Relaxed structures: Cmcm Hf3AlN(001) on P-4m2 InGaP2(112) [zincblende (110)]

5 cells of Hf3AlN(001) on 2 of InGaP2(112), with [5-10] along [20-1]; the film is strained by −0.5% and −2.6% in the plane and +1.6% along its normal. The learned potential PET-MAD placed the film on the substrate, for up to three pairs of terminations. DFT then relaxed up to 6 Å on each side of the interface, with the rest of the substrate held and the rest of the film rigid, and the same atoms of each slab alone.

The interface (15 Al, 22 Ga, 45 Hf, 22 In, 15 N and 44 P atoms), relaxed in r2SCAN+rVV10:
163
Lattice="5.6352 8.0219 0 -5.6352 8.0219 0 0 0 48" pbc="T T F"
P -1.456 9.679 6.941
P 4.179 9.679 6.941
P -1.682 5.893 7.096
P 3.953 5.893 7.096
In -0.378 3.819 7.604
In -0.378 11.841 7.604
Ga -0.401 7.747 7.669
Ga 5.234 7.747 7.669
In -2.817 9.8 9.117
In 2.818 9.8 9.117
Ga -2.827 5.791 9.193
Ga 2.808 5.791 9.193
P -4.233 7.706 9.16
P 1.402 7.706 9.16
P 1.413 3.874 9.337
P 1.413 11.896 9.337
P -1.415 5.732 11.14
P -1.415 13.754 11.14
Ga -0.019 3.798 11.261
In -0.017 7.838 11.265
P -1.452 9.914 11.29
P 4.183 9.914 11.29
Ga -0.019 11.82 11.261
In -0.017 15.859 11.265
P 1.409 3.742 13.156
In -2.818 5.833 13.241
In 2.818 5.833 13.241
Ga -2.818 9.844 13.241
Ga 2.818 9.844 13.241
P 1.409 11.764 13.156
P -4.226 7.925 13.325
P 1.409 7.925 13.325
In 0 3.854 15.246
Ga 0 7.865 15.246
P -1.409 9.784 15.161
P 4.226 9.784 15.161
In 0 11.876 15.246
Ga 0 15.887 15.246
P -1.409 5.945 15.331
P -1.409 13.967 15.331
P -4.226 7.805 17.166
P 1.409 7.805 17.166
P 1.409 3.966 17.336
Ga -2.818 5.886 17.251
Ga 2.818 5.885 17.251
In -2.818 9.896 17.251
In 2.818 9.896 17.251
P 1.409 11.988 17.336
P -1.409 5.826 19.172
P -1.409 13.848 19.172
Ga 0 3.906 19.256
In 0 7.917 19.256
P -1.409 10.009 19.341
P 4.226 10.009 19.341
Ga 0 11.928 19.256
In 0 15.939 19.256
P 1.409 3.846 21.177
P 1.409 11.868 21.177
In -2.818 5.938 21.262
In 2.818 5.938 21.262
P -4.226 8.029 21.347
P 1.409 8.029 21.347
Ga -2.818 9.949 21.262
Ga 2.818 9.949 21.262
P -1.443 9.887 23.195
P 4.196 9.893 23.203
P -1.286 14.041 23.223
In -0.011 3.938 23.275
Ga -0.027 7.993 23.263
In 0.065 11.907 23.334
Ga -0.008 16.027 23.256
P -1.411 6.046 23.362
Ga 2.83 5.996 24.965
P 1.513 7.926 25.099
Ga -2.886 5.996 25.233
P -4.295 7.9 25.215
P 1.492 4.1 25.311
In -2.82 9.947 25.327
In 2.932 10.041 25.41
P 1.408 12.069 25.498
P 4.057 5.85 26.894
P -1.538 5.992 27.152
P -1.139 9.823 27.209
P -1.002 2.317 27.338
Ga 0.292 4.385 27.325
In 0.425 7.71 27.324
Ga -0.027 12.098 27.444
In 0.143 15.787 27.434
Hf -1.832 4.337 29.248
Hf -1.864 7.606 29.257
Hf 3.93 5.961 29.37
Hf 3.853 9.17 29.439
Hf -1.775 10.794 29.439
N 2.491 4.373 29.804
N -3.232 5.962 29.812
N 2.509 7.54 29.795
N -3.242 9.207 29.795
N 2.393 10.763 29.781
Hf 0.954 2.777 30.039
Hf 1.009 5.964 29.98
Hf 0.977 9.168 30.122
Hf 0.999 12.388 30.193
Hf -4.626 7.561 30.269
Al -0.426 4.372 31.91
Al -0.432 7.549 31.918
Al -0.444 1.187 31.975
Hf 2.853 4.341 32.017
Hf -2.717 5.962 32.027
Hf 2.878 7.594 32.018
Hf -2.741 9.179 32.023
Al -0.442 10.781 31.98
Hf 2.881 10.78 32.022
Al -0.47 13.967 32.001
Hf -4.717 7.57 33.849
Hf 0.916 2.759 33.86
Hf 0.914 5.968 33.857
Hf 0.911 9.175 33.854
Hf 0.922 12.384 33.866
N 2.386 4.362 34.226
N -3.249 5.966 34.226
N 2.386 7.571 34.226
N -3.249 9.175 34.226
N 2.386 10.779 34.226
Hf -1.785 4.363 34.564
Hf 3.85 5.967 34.564
Hf -1.785 7.572 34.564
Hf 3.85 9.176 34.564
Hf -1.785 10.781 34.564
Al -0.387 2.76 36.454
Hf 1.966 4.365 36.466
Hf -3.669 5.969 36.466
Al -0.387 5.969 36.454
Hf 1.966 7.573 36.466
Al 5.248 7.573 36.454
Hf -3.669 9.178 36.466
Al -0.387 9.177 36.454
Hf 1.966 10.782 36.466
Al -0.387 12.386 36.454
Hf -1.767 4.365 38.357
Hf 3.869 5.969 38.357
Hf -1.767 7.574 38.357
Hf 3.869 9.178 38.357
Hf -1.767 10.783 38.357
N 2.402 4.365 38.666
N -3.233 5.969 38.666
N 2.402 7.574 38.666
N -3.233 9.178 38.666
N 2.402 10.782 38.666
Hf 0.926 2.76 39.051
Hf 0.926 5.968 39.051
Hf -4.71 7.573 39.051
Hf 0.926 9.177 39.051
Hf 0.926 12.386 39.051
Hf 2.869 4.362 40.825
Hf -2.767 5.966 40.825
Hf 2.869 7.571 40.825
Hf -2.767 9.175 40.825
Hf 2.869 10.78 40.825
Al -0.367 1.153 41.074
Al -0.367 4.361 41.074
Al -0.367 7.57 41.074
Al -0.367 10.779 41.074
Al -0.367 13.988 41.074

The strained slab of Cmcm Hf3AlN(001) alone (15 Al, 45 Hf and 15 N atoms), relaxed in r2SCAN+rVV10:
75
Lattice="5.6352 8.0219 0 -5.6352 8.0219 0 0 0 25.6" pbc="T T F"
Hf -1.734 4.372 6.994
Hf 3.901 5.977 6.994
Hf -1.734 7.581 6.994
Hf 3.901 9.186 6.994
Hf -1.734 10.79 6.994
N 2.456 4.373 7.161
N -3.179 5.977 7.161
N 2.456 7.581 7.161
N -3.179 9.186 7.161
N 2.456 10.79 7.162
Hf 0.975 2.768 7.618
Hf 0.975 5.977 7.619
Hf -4.66 7.581 7.618
Hf 0.975 9.186 7.618
Hf 0.975 12.394 7.618
Al -0.428 1.164 9.502
Al -0.428 4.372 9.502
Hf 2.853 4.373 9.512
Hf -2.783 5.977 9.512
Al -0.428 7.581 9.502
Hf 2.853 7.581 9.512
Hf -2.783 9.186 9.512
Al -0.428 10.79 9.502
Hf 2.853 10.79 9.512
Al -0.428 13.999 9.502
Hf 0.923 2.768 11.403
Hf 0.923 5.977 11.403
Hf -4.712 7.581 11.403
Hf 0.923 9.186 11.403
Hf 0.923 12.394 11.403
N 2.391 4.372 11.744
N -3.244 5.976 11.744
N 2.391 7.581 11.744
N -3.244 9.185 11.744
N 2.391 10.79 11.744
Hf -1.78 4.373 12.082
Hf 3.856 5.978 12.082
Hf -1.78 7.582 12.082
Hf 3.856 9.186 12.082
Hf -1.78 10.791 12.082
Al -0.382 2.77 13.973
Hf 1.972 4.375 13.984
Hf -3.663 5.979 13.984
Al -0.382 5.979 13.973
Hf 1.972 7.583 13.984
Al 5.253 7.583 13.973
Hf -3.663 9.188 13.984
Al -0.382 9.188 13.973
Hf 1.972 10.792 13.984
Al -0.382 12.396 13.973
Hf -1.761 4.375 15.875
Hf 3.874 5.979 15.875
Hf -1.761 7.584 15.875
Hf 3.874 9.188 15.875
Hf -1.761 10.793 15.875
N 2.408 4.375 16.184
N -3.227 5.979 16.184
N 2.408 7.584 16.184
N -3.227 9.188 16.184
N 2.408 10.793 16.184
Hf 0.931 2.77 16.569
Hf 0.931 5.979 16.569
Hf -4.704 7.583 16.569
Hf 0.931 9.187 16.569
Hf 0.931 12.396 16.569
Hf 2.874 4.372 18.344
Hf -2.761 5.976 18.344
Hf 2.874 7.581 18.344
Hf -2.761 9.185 18.344
Hf 2.874 10.79 18.344
Al -0.362 1.163 18.593
Al -0.362 4.372 18.593
Al -0.362 7.58 18.593
Al -0.362 10.789 18.593
Al -0.362 13.998 18.593

The interface (15 Al, 22 Ga, 45 Hf, 22 In, 15 N and 44 P atoms), relaxed in r2SCAN+rVV10:
163
Lattice="5.6352 8.0219 0 -5.6352 8.0219 0 0 0 48" pbc="T T F"
P -1.456 9.679 6.982
P 4.179 9.679 6.982
P -1.682 5.893 7.138
P 3.953 5.893 7.138
In -0.378 3.819 7.646
In -0.378 11.841 7.646
Ga -0.401 7.747 7.711
Ga 5.234 7.747 7.711
Ga -2.827 5.791 9.235
Ga 2.808 5.791 9.235
P -4.233 7.706 9.201
P 1.402 7.706 9.201
In -2.817 9.8 9.159
In 2.818 9.8 9.159
P 1.413 3.874 9.379
P 1.413 11.896 9.379
P -1.415 5.732 11.182
P -1.415 13.754 11.182
Ga -0.019 3.798 11.303
In -0.017 7.838 11.307
P -1.452 9.914 11.332
P 4.183 9.914 11.332
Ga -0.019 11.82 11.303
In -0.017 15.859 11.307
P 1.409 3.742 13.197
P 1.409 11.764 13.197
In -2.818 5.833 13.282
In 2.818 5.833 13.282
Ga -2.818 9.844 13.282
Ga 2.818 9.844 13.282
P -4.226 7.925 13.367
P 1.409 7.925 13.367
P -1.409 9.784 15.203
P 4.226 9.784 15.203
In 0 3.854 15.287
Ga 0 7.865 15.287
In 0 11.876 15.287
Ga 0 15.887 15.287
P -1.409 5.945 15.372
P -1.409 13.967 15.372
P -4.226 7.805 17.208
P 1.409 7.805 17.208
Ga -2.818 5.886 17.293
Ga 2.818 5.885 17.293
In -2.818 9.896 17.293
In 2.818 9.896 17.293
P 1.409 3.966 17.378
P 1.409 11.988 17.378
P -1.409 5.826 19.213
P -1.409 13.848 19.213
Ga 0 3.906 19.298
In 0 7.917 19.298
Ga 0 11.928 19.298
In 0 15.939 19.298
P -1.409 10.009 19.383
P 4.226 10.009 19.383
P 1.409 3.846 21.218
P 1.409 11.868 21.218
In -2.818 5.938 21.303
In 2.818 5.938 21.303
Ga -2.818 9.949 21.303
Ga 2.818 9.949 21.303
P -4.226 8.029 21.388
P 1.409 8.029 21.388
P -1.377 9.89 23.192
In 0.013 3.885 23.31
P -1.329 6.015 23.341
Ga 0.001 7.97 23.311
P 4.182 9.851 23.264
In -0.015 12.009 23.295
Ga 0.004 15.984 23.295
P 4.194 6.075 23.439
P -4.026 7.878 25.09
P 1.505 4.01 25.341
Ga -2.659 5.921 25.271
Ga 2.727 6.065 25.349
P 1.492 12.128 25.319
P 1.194 7.885 25.367
In 2.727 9.898 25.363
In -2.638 10.003 25.366
In -5.322 7.876 27.166
Ga 0.191 12.397 27.235
Ga 0.203 3.759 27.262
P -1.391 5.55 27.298
P 4.011 6.15 27.332
P 4.228 9.813 27.379
P -1.156 10.429 27.408
In 0.128 7.912 27.777
Hf 3.676 7.979 29.407
Hf -1.838 3.238 29.497
Al 1.252 3.19 29.536
Hf -1.799 12.661 29.47
Al 1.237 12.701 29.535
Al 1.344 6.099 29.58
Hf -2.004 6.364 29.612
Al -4.368 8.007 29.627
Hf -1.973 9.568 29.627
Al 1.313 9.829 29.562
Hf -0.06 7.957 31.375
Hf -0.1 1.556 31.504
Hf -0.095 14.376 31.485
Hf -0.115 4.766 31.556
Hf -0.106 11.157 31.567
N 4.078 7.961 31.742
N -1.574 3.149 31.792
N -1.568 6.377 31.829
N -1.564 9.548 31.838
N -1.565 12.778 31.784
Hf -3.034 4.745 32.102
Hf 2.636 6.362 32.074
Hf 2.631 9.558 32.083
Hf -3.027 11.184 32.107
Hf -3.017 7.965 32.17
Hf -1.126 3.144 34.05
Al 1.251 4.765 34.042
Al -4.403 6.355 34.044
Hf -1.118 6.357 34.049
Al 1.24 7.956 34.013
Hf 4.511 7.961 34.031
Al -4.402 9.572 34.048
Al 1.255 11.163 34.047
Hf -1.123 12.786 34.047
Hf -1.111 9.564 34.052
Hf -3.028 4.754 35.954
Hf 2.607 6.358 35.954
Hf -3.028 7.962 35.954
Hf 2.607 9.567 35.954
Hf -3.028 11.171 35.954
N -1.563 3.148 36.289
N -1.563 6.357 36.289
N 4.072 7.962 36.289
N -1.563 9.566 36.289
N -1.563 12.775 36.289
Hf -0.095 1.546 36.609
Hf -0.095 4.754 36.609
Hf -0.095 7.963 36.609
Hf -0.095 11.172 36.609
Hf -0.095 14.38 36.609
Hf -1.981 3.149 38.526
Al 1.262 3.149 38.535
Hf -1.981 6.358 38.526
Al 1.262 6.358 38.535
Al -4.373 7.962 38.535
Hf 3.654 7.962 38.526
Hf -1.981 9.567 38.526
Al 1.262 9.566 38.535
Hf -1.981 12.776 38.526
Al 1.262 12.775 38.535
Hf -0.125 1.546 40.454
Hf -0.125 4.755 40.454
Hf -0.125 7.964 40.454
Hf -0.125 11.173 40.454
Hf -0.125 14.381 40.454
N -1.616 3.151 40.892
N -1.616 6.359 40.892
N 4.019 7.964 40.892
N -1.616 9.568 40.892
N -1.616 12.777 40.892
Hf -3.046 4.751 41.025
Hf 2.589 6.356 41.025
Hf -3.047 7.96 41.025
Hf 2.589 9.564 41.025
Hf -3.046 11.169 41.025

The strained slab of Cmcm Hf3AlN(001) alone (15 Al, 45 Hf and 15 N atoms), relaxed in r2SCAN+rVV10:
75
Lattice="5.6352 8.0219 0 -5.6352 8.0219 0 0 0 25.6" pbc="T T F"
Al 1.348 3.138 7.027
Al 1.348 6.346 7.027
Al -4.287 7.95 7.027
Al 1.348 9.555 7.027
Al 1.348 12.764 7.027
Hf -1.905 3.137 7.259
Hf -1.905 6.346 7.259
Hf 3.73 7.95 7.259
Hf -1.905 9.555 7.259
Hf -1.905 12.764 7.259
Hf 0.006 1.533 9.023
Hf 0.006 4.742 9.023
Hf 0.007 7.95 9.023
Hf 0.006 11.159 9.023
Hf 0.006 14.368 9.023
N -1.488 3.137 9.403
N -1.488 6.346 9.403
N 4.147 7.95 9.403
N -1.488 9.555 9.403
N -1.488 12.764 9.403
Hf -2.952 4.742 9.741
Hf 2.683 6.346 9.741
Hf -2.952 7.95 9.741
Hf 2.683 9.555 9.741
Hf -2.952 11.159 9.741
Hf -1.052 3.137 11.618
Al 1.29 4.742 11.623
Al -4.346 6.346 11.623
Hf -1.053 6.346 11.618
Al 1.29 7.95 11.623
Hf 4.583 7.95 11.618
Al -4.346 9.555 11.623
Hf -1.052 9.555 11.618
Al 1.29 11.159 11.623
Hf -1.052 12.764 11.618
Hf -2.955 4.742 13.525
Hf 2.68 6.346 13.525
Hf -2.955 7.95 13.525
Hf 2.68 9.555 13.525
Hf -2.955 11.159 13.525
N -1.491 3.137 13.861
N -1.491 6.345 13.861
N 4.144 7.95 13.861
N -1.491 9.554 13.861
N -1.491 12.763 13.861
Hf -0.023 1.534 14.18
Hf -0.023 4.742 14.18
Hf -0.023 7.951 14.18
Hf -0.023 11.16 14.18
Hf -0.023 14.369 14.18
Hf -1.908 3.137 16.098
Al 1.334 3.137 16.107
Hf -1.908 6.346 16.098
Al 1.334 6.346 16.107
Al -4.301 7.95 16.107
Hf 3.727 7.95 16.098
Hf -1.908 9.555 16.098
Al 1.334 9.554 16.107
Hf -1.908 12.764 16.098
Al 1.334 12.763 16.107
Hf -0.052 1.534 18.026
Hf -0.052 4.743 18.026
Hf -0.052 7.952 18.026
Hf -0.052 11.161 18.026
Hf -0.052 14.37 18.026
N -1.543 3.139 18.463
N -1.543 6.347 18.463
N 4.092 7.952 18.463
N -1.543 9.556 18.463
N -1.543 12.765 18.463
Hf -2.974 4.739 18.596
Hf 2.661 6.344 18.596
Hf -2.974 7.948 18.596
Hf 2.661 9.552 18.596
Hf -2.974 11.157 18.596
